Relaxed crystal structures

Nb3Mo5 (Im-3m), relaxed in r2SCAN:
{"group": "Im-3m", "cell": {"a": 6.4}, "sites": [["Nb", "6b", 0, 0.5, 0.5], ["Mo", "2a", 0, 0, 0], ["Mo", "8c", 0.25, 0.25, 0.25]]}

Ti2Nb5Mo4 (C2/m), relaxed in r2SCAN:
{"group": "C2/m", "cell": {"a": 16.294, "b": 3.229, "c": 7.347, "beta": 107.1}, "sites": [["Ti", "4i", 0.085, 0, 0.4485], ["Nb", "2a", 0, 0, 0], ["Nb", "4i", 0.1767, 0, 0.9045], ["Nb", "4i", 0.2659, 0, 0.3581], ["Mo", "4i", 0.3651, 0, 0.8182], ["Mo", "4i", 0.4525, 0, 0.2737]]}

NbMo5 (Cmmm), relaxed in r2SCAN:
{"group": "Cmmm", "cell": {"a": 4.487, "b": 9.526, "c": 4.487}, "sites": [["Nb", "2a", 0, 0, 0], ["Mo", "2c", 0.5, 0, 0.5], ["Mo", "4i", 0, 0.3313, 0], ["Mo", "4j", 0, 0.1682, 0.5]]}

NbMoB (Cmcm), relaxed in r2SCAN:
{"group": "Cmcm", "cell": {"a": 3.256, "b": 14.957, "c": 3.169}, "sites": [["Nb", "4c", 0, 0.0865, 0.25], ["Mo", "4c", 0, 0.2988, 0.25], ["B", "4c", 0, 0.4661, 0.25]]}

Nb3Mo3Al2 (R32), relaxed in revTPSS:
{"group": "R32", "cell": {"a": 7.145, "c": 8.707}, "sites": [["Nb", "9d", 0.7474, 0, 0], ["Mo", "9e", 0.2498, 0, 0.5], ["Al", "6c", 0, 0, 0.2523]]}

Ti2Nb5Mo4 (I4/mmm), relaxed in r2SCAN:
{"group": "I4/mmm", "cell": {"a": 3.225, "c": 35.354}, "sites": [["Nb", "2a", 0, 0, 0], ["Nb", "4e", 0, 0, 0.451], ["Mo", "4e", 0, 0, 0.0918], ["Ti", "4e", 0, 0, 0.3626], ["Mo", "4e", 0, 0, 0.1823], ["Nb", "4e", 0, 0, 0.275]]}
